Relaxed structures: Fddd BaAu2P4(001) on P-3m1 La2O2S(0001)

4 cells of BaAu2P4(001) on 8 of La2O2S(0001), with [110] along [5-4-10]; the film is strained by +2.3% and −4.5% in the plane and +2.4% along its normal. The learned potential PET-MAD placed the film on the substrate, for up to three pairs of terminations. DFT then relaxed up to 6 Å on each side of the interface, with the rest of the substrate held and the rest of the film rigid, and the same atoms of each slab alone.

The interface (40 Au, 20 Ba, 48 La, 48 O, 80 P and 24 S atoms), relaxed in r2SCAN+rVV10:
260
Lattice="-2.0212 10.5025 0 -10.106 -3.5008 0 0 0 60.48" pbc="T T F"
O -10.111 -1.171 6.581
O -6.069 -1.171 6.581
O -8.09 2.33 6.581
O -4.048 2.33 6.581
O -10.111 5.831 6.581
O -6.069 5.831 6.581
O -2.026 5.831 6.581
O -4.048 9.332 6.581
La -8.091 -2.337 7.15
La -10.112 1.164 7.15
La -6.07 1.164 7.15
La -2.027 1.164 7.15
La -8.091 4.665 7.15
La -4.049 4.665 7.15
La -6.07 8.166 7.15
La -2.027 8.166 7.15
S -8.09 0 9.117
S -4.047 0 9.117
S -0.005 0.001 9.117
S -10.111 3.501 9.117
S -6.069 3.501 9.117
S -2.026 3.501 9.117
S -8.09 7.002 9.117
S -4.047 7.002 9.117
La -10.113 -1.17 11.074
La -6.071 -1.17 11.074
La -8.092 2.331 11.074
La -4.049 2.331 11.074
La -10.113 5.832 11.074
La -6.071 5.832 11.074
La -2.028 5.832 11.074
La -4.049 9.332 11.074
O -8.085 -2.334 11.706
O -10.106 1.167 11.706
O -6.064 1.167 11.706
O -2.021 1.167 11.706
O -8.085 4.668 11.706
O -4.042 4.668 11.706
O -6.064 8.169 11.706
O -2.021 8.169 11.706
O -10.106 -1.167 13.486
O -6.064 -1.167 13.486
O -8.085 2.334 13.486
O -4.042 2.334 13.486
O -10.106 5.835 13.486
O -6.064 5.835 13.486
O -2.021 5.835 13.486
O -4.042 9.336 13.486
La -8.085 -2.334 14.121
La -10.106 1.167 14.121
La -6.064 1.167 14.121
La -2.021 1.167 14.121
La -8.085 4.668 14.121
La -4.042 4.668 14.121
La -6.064 8.169 14.121
La -2.021 8.169 14.121
S -8.085 0 16.062
S -4.042 0 16.062
S 0 0 16.062
S -10.106 3.501 16.062
S -6.064 3.501 16.062
S -2.021 3.501 16.062
S -8.085 7.002 16.062
S -4.042 7.002 16.062
La -10.106 -1.167 18.003
La -6.064 -1.167 18.003
La -8.085 2.334 18.003
La -4.042 2.334 18.003
La -10.106 5.835 18.003
La -6.064 5.835 18.003
La -2.021 5.835 18.003
La -4.042 9.336 18.003
O -8.085 -2.334 18.638
O -10.106 1.167 18.638
O -6.064 1.167 18.638
O -2.021 1.167 18.638
O -8.085 4.668 18.638
O -4.042 4.668 18.638
O -6.064 8.169 18.638
O -2.021 8.169 18.638
O -10.106 -1.167 20.418
O -6.064 -1.167 20.418
O -8.085 2.334 20.418
O -4.042 2.334 20.418
O -10.106 5.835 20.418
O -6.064 5.835 20.418
O -2.021 5.835 20.418
O -4.042 9.336 20.418
La -4.036 4.661 21.05
La -6.058 8.168 21.049
La -8.081 -2.328 21.058
La -10.108 1.163 21.063
La -6.073 1.162 21.057
La -2.024 1.167 21.051
La -8.084 4.668 21.055
La -2.02 8.166 21.051
S -8.116 0.008 22.972
S -4.056 -0.022 23.029
S -2.046 3.45 22.983
S -10.14 3.527 23.017
S -6.042 3.462 22.973
S -8.036 7.041 22.979
S -4.008 7.035 23.002
S -2.027 10.457 23.03
La -5.961 5.729 24.82
La -6.203 -1.13 24.932
La -1.977 5.687 24.914
La -4.052 9.509 24.903
La -10.104 -1.191 25.001
La -4.11 2.32 25.021
La -8.138 2.385 25.037
La -9.965 5.844 24.957
O -7.958 4.785 25.237
O -8.069 -2.399 25.339
O -10.113 1.083 25.36
O -6.18 1.139 25.401
O -2.109 1.174 25.549
O -3.94 4.624 25.487
O -5.961 8.145 25.69
O -2.349 8.015 25.783
P -5.817 8.147 27.367
P -2.086 8.141 27.44
P -10.07 4.061 27.559
Au -5.177 0.551 27.841
P -6.65 3.558 27.812
Au -11.83 6.963 27.767
Au -6.207 5.87 27.922
P -5.762 -1.713 28.033
P -9.226 -1.261 28.061
Au -10.535 1.864 28.203
P -4.818 2.764 28.427
P -0.809 3.172 28.961
Ba -2.448 0.115 29.485
Ba -3.4 5.513 29.537
Ba -9.076 6.3 29.645
Ba -7.763 1.018 29.717
P -9.798 -2.266 31.394
P -5.207 -1.058 31.414
P -5.23 2.249 31.409
P -10.776 3.06 31.423
P -0.694 3.167 31.399
P -6.166 4.224 31.384
P -6.279 7.466 31.383
P -1.649 8.526 31.39
Au -7.511 -1.628 31.603
Au -2.968 2.736 31.616
Au -8.475 3.645 31.564
Au -3.969 8.021 31.557
Au -2.437 0.121 33.275
Au -7.996 0.996 33.275
Au -3.448 5.372 33.275
Au -9.006 6.247 33.275
P -4.736 -0.43 33.469
P -10.294 0.445 33.469
P -0.138 0.669 33.469
P -5.696 1.544 33.469
P -5.746 4.821 33.469
P -11.304 5.696 33.469
P -1.148 5.92 33.469
P -6.707 6.795 33.469
Ba -7.49 -1.635 35.219
Ba -2.942 2.741 35.219
Ba -8.501 3.617 35.219
Ba -3.953 7.993 35.219
P -0.682 0.054 36.996
P -4.177 0.171 36.992
P -6.24 0.929 36.996
P -9.736 1.047 36.992
P -1.692 5.305 36.996
P -5.188 5.423 36.992
P -7.251 6.181 36.996
P -10.746 6.298 36.992
Au -10.272 -1.199 37.094
Au -5.724 3.177 37.094
Au -11.282 4.052 37.094
Au -6.735 8.428 37.094
Au -7.496 -1.634 38.974
Au -2.948 2.742 38.974
Au -8.506 3.618 38.974
Au -3.959 7.994 38.974
P -1.397 -0.263 39.075
P -3.461 0.494 39.071
P -6.955 0.612 39.075
P -9.02 1.369 39.071
P -2.407 4.988 39.075
P -4.472 5.745 39.071
P -7.966 5.863 39.075
P -10.03 6.621 39.071
Ba -10.274 -1.193 40.849
Ba -5.726 3.183 40.849
Ba -11.284 4.059 40.849
Ba -6.737 8.434 40.849
P -7.509 0.005 42.602
P -2.914 1.104 42.601
P -8.472 1.98 42.601
P -2.962 4.381 42.602
P -8.52 5.256 42.602
P -3.925 6.356 42.601
P -9.483 7.231 42.601
P -3.972 9.632 42.602
Au -5.213 0.561 42.792
Au -10.772 1.436 42.792
Au -6.224 5.812 42.792
Au -11.782 6.687 42.792
Au -10.27 -1.192 44.468
Au -5.722 3.184 44.468
Au -11.28 4.059 44.468
Au -6.732 8.435 44.468
P -7.97 -0.644 44.662
P -2.462 1.758 44.662
P -8.02 2.633 44.662
P -3.422 3.732 44.662
P -8.981 4.607 44.662
P -3.472 7.009 44.662
P -9.031 7.884 44.662
P -4.433 8.983 44.662
Ba -5.216 0.553 46.411
Ba -10.774 1.429 46.411
Ba -6.227 5.805 46.411
Ba -11.785 6.68 46.411
P -6.451 -2.017 48.185
P -8.514 -1.259 48.188
P -1.903 2.36 48.185
P -3.966 3.117 48.188
P -7.462 3.235 48.185
P -9.524 3.993 48.188
P -2.914 7.611 48.185
P -4.977 8.369 48.188
Au -2.439 0.113 48.287
Au -7.998 0.989 48.287
Au -3.45 5.365 48.287
Au -9.008 6.24 48.287
Au -5.216 0.555 50.23
Au -10.774 1.43 50.23
Au -6.227 5.806 50.23
Au -11.785 6.682 50.23
P -5.746 -1.702 50.263
P -9.215 -1.565 50.27
P -1.198 2.674 50.263
P -4.667 2.811 50.27
P -6.756 3.549 50.263
P -10.226 3.686 50.27
P -2.209 7.925 50.263
P -5.678 8.063 50.27
Ba -2.438 0.123 52.08
Ba -7.996 0.998 52.08
Ba -3.448 5.375 52.08
Ba -9.006 6.25 52.08
P -9.772 -2.093 53.727
P -5.195 -1.166 53.716
P -5.224 2.283 53.727
P -10.782 3.158 53.727
P -0.648 3.21 53.716
P -6.206 4.086 53.716
P -6.235 7.534 53.727
P -1.658 8.462 53.716
Au -7.482 -1.623 53.917
Au -2.934 2.753 53.917
Au -8.492 3.628 53.917
Au -3.945 8.004 53.917

The strained slab of Fddd BaAu2P4(001) alone (40 Au, 20 Ba and 80 P atoms), relaxed in r2SCAN+rVV10:
140
Lattice="-2.0212 10.5025 0 -10.106 -3.5008 0 0 0 40.32" pbc="T T F"
P -1.275 2.219 6.934
P -2.285 7.47 6.932
P -6.728 2.993 7.024
P -7.742 8.245 7.034
Au -10.956 0.982 7.242
Au -11.969 6.233 7.242
Au -5.359 -0.006 7.437
Au -6.375 5.243 7.443
P -10.627 3.252 7.749
P -9.619 -2.001 7.753
P -5.054 2.249 8.017
P -6.072 7.496 8.034
Ba -2.507 -0.047 8.986
Ba -8.168 0.828 8.954
Ba -3.516 5.205 8.986
Ba -9.186 6.08 8.956
P -9.761 -2.28 10.776
P -5.172 -1.166 10.777
P -5.208 2.125 10.77
P -10.773 2.972 10.776
P -0.622 3.181 10.782
P -6.183 4.084 10.777
P -6.219 7.378 10.77
P -1.634 8.433 10.782
Au -7.458 -1.747 10.947
Au -8.469 3.504 10.947
Au -2.905 2.616 10.965
Au -3.916 7.868 10.966
Au -2.43 -0.007 12.649
Au -7.989 0.868 12.649
Au -3.441 5.244 12.649
Au -8.999 6.119 12.649
P -4.729 -0.558 12.843
P -10.287 0.317 12.843
P -0.131 0.541 12.843
P -5.689 1.416 12.843
P -5.739 4.693 12.843
P -11.297 5.569 12.843
P -1.142 5.792 12.843
P -6.7 6.668 12.843
Ba -7.483 -1.763 14.593
Ba -2.936 2.614 14.593
Ba -8.494 3.489 14.593
Ba -3.946 7.865 14.593
P -0.675 -0.074 16.37
P -4.17 0.044 16.366
P -6.233 0.802 16.37
P -9.729 0.919 16.366
P -1.685 5.178 16.37
P -5.181 5.295 16.366
P -7.244 6.053 16.37
P -10.739 6.17 16.366
Au -10.265 -1.327 16.468
Au -5.717 3.049 16.468
Au -11.275 3.924 16.468
Au -6.728 8.3 16.468
Au -7.489 -1.761 18.348
Au -2.941 2.615 18.348
Au -8.499 3.49 18.348
Au -3.952 7.866 18.348
P -1.39 -0.391 18.449
P -3.454 0.366 18.445
P -6.948 0.484 18.449
P -9.013 1.242 18.445
P -2.401 4.86 18.449
P -4.465 5.618 18.445
P -7.959 5.736 18.449
P -10.023 6.493 18.445
Ba -10.267 -1.321 20.223
Ba -5.719 3.055 20.223
Ba -11.278 3.931 20.223
Ba -6.73 8.307 20.223
P -7.502 -0.123 21.976
P -2.907 0.977 21.974
P -8.465 1.852 21.974
P -2.955 4.253 21.976
P -8.513 5.128 21.976
P -3.918 6.228 21.974
P -9.476 7.103 21.974
P -3.965 9.504 21.976
Au -5.207 0.433 22.166
Au -10.765 1.308 22.166
Au -6.217 5.684 22.166
Au -11.775 6.559 22.166
Au -10.263 -1.32 23.842
Au -5.715 3.056 23.842
Au -11.273 3.931 23.842
Au -6.726 8.307 23.842
P -7.963 -0.772 24.036
P -2.455 1.63 24.036
P -8.013 2.505 24.036
P -3.415 3.604 24.036
P -8.974 4.48 24.036
P -3.465 6.881 24.036
P -9.024 7.757 24.036
P -4.426 8.856 24.036
Ba -5.209 0.425 25.785
Ba -10.768 1.301 25.785
Ba -6.22 5.677 25.785
Ba -11.778 6.552 25.785
P -6.444 -2.144 27.559
P -8.507 -1.386 27.562
P -1.896 2.232 27.559
P -3.959 2.99 27.562
P -7.455 3.107 27.559
P -9.518 3.865 27.562
P -2.907 7.483 27.559
P -4.97 8.241 27.562
Au -2.433 -0.014 27.661
Au -7.991 0.861 27.661
Au -3.443 5.237 27.661
Au -9.001 6.112 27.661
P -5.739 -1.83 29.637
P -9.208 -1.693 29.644
Au -5.209 0.427 29.604
Au -10.767 1.302 29.604
P -1.191 2.546 29.637
P -4.66 2.684 29.644
P -6.749 3.421 29.637
P -10.219 3.559 29.644
Au -6.22 5.679 29.604
Au -11.778 6.554 29.604
P -2.202 7.797 29.637
P -5.671 7.935 29.644
Ba -2.431 -0.005 31.454
Ba -7.989 0.871 31.454
Ba -3.441 5.247 31.454
Ba -8.999 6.122 31.454
P -9.765 -2.221 33.101
P -5.188 -1.293 33.09
P -5.217 2.155 33.101
P -10.775 3.03 33.101
P -0.641 3.083 33.09
P -6.199 3.958 33.09
P -6.228 7.406 33.101
P -1.651 8.334 33.09
Au -7.475 -1.751 33.291
Au -2.927 2.625 33.291
Au -8.485 3.5 33.291
Au -3.938 7.876 33.291
